Crystal record: BaMn2O8 (P-3m1)

BaMn2O8 was modelled from MgMn2O8 (P-3m1; itself a constructed crystal) by replacing Mg by Ba.

Method
The geometry is from r2SCAN+D3(BJ) (our DFT code, 500 eV cutoff) under symmetry constraints. Single-point runs followed with the hybrid HSE06+D3(BJ) (our DFT code). Values from rVV10 (VASP) follow a separate relaxation.

Computing times, on virtual CPUs of a shared Intel Xeon server
Method | k-points | One run
r2SCAN+D3(BJ) (our DFT code) | 5×5×5 | 56 s on 1 CPU
r2SCAN+D3(BJ) (GPAW) | 5×5×5 | not given
rVV10 (VASP) | 5×5×5 | not given
LAK (VASP) | 5×5×5 | not given
HLE17 (VASP) | 5×5×5 | not given
DD-RSH-CAM (our DFT code) | 3×3×3 | 2.3 min on 1 CPU
HSE06+D3(BJ) (our DFT code) | 3×3×3 | 71 s on 1 CPU
One run is the wall time to compute the 11-atom cell from scratch, at fixed geometry with those k-points, plus any analysis of its bands, orbitals and charges, which differs between methods. One run of DD-RSH-CAM (our DFT code) leaves out the run for its permittivity. Semilocal runs correct the energies, forces and stresses of HSE06+D3(BJ) (our DFT code) for a coarse k-mesh, and a single run's time leaves them out.

The cell's proportions changed by 28% as it relaxed. A machine-learned potential finds that this structure, once disturbed, distorts and gains at least 51 meV per atom. The properties listed below are for a state with no moment on Mn. The formation energy's elemental references include antiferromagnetic fcc Mn. The HSE06+D3(BJ) k-mesh is coarse, which can put its gap about 0.05 eV off.

Structure
{"space_group": "P-3m1 (No. 164)", "abc_angstrom": [6.434, 6.434, 5.023], "angles": [90, 90, 120], "sites": [["O", "2d", 0.6667, 0.3333, 0.285], ["O", "6i", 0.1979, 0.3959, 0.296], ["Ba", "1a", 0, 0, 0], ["Mn", "2d", 0.3333, 0.6667, 0.4008]]}

Properties
Band gap (eV): r2SCAN+D3(BJ) gives 1.93, HSE06+D3(BJ) gives 2.92, rVV10 gives 1.45
Formation energy (eV/atom): r2SCAN+D3(BJ) gives −1.666, rVV10 gives −1.768
Volume per atom (Å³): r2SCAN+D3(BJ) gives 16.37, rVV10 gives 16.48
Harmonic-mean electron mass (m_e): r2SCAN+D3(BJ) gives 1.662, HSE06+D3(BJ) gives 1.553

In r2SCAN+D3(BJ) the gap is nearly direct; the valence edge is mainly O p; the conduction edge is mainly Mn d and O p. The hybrid DD-RSH-CAM in our DFT code disagrees on the band gap, giving 4.80 eV. HLE17 in the program VASP disagrees on the harmonic-mean electron mass, giving 2.331 m_e.

Stability
At 0 K, the machine-learned potential PET-OMat-S+D3(BJ) finds it unstable against strain.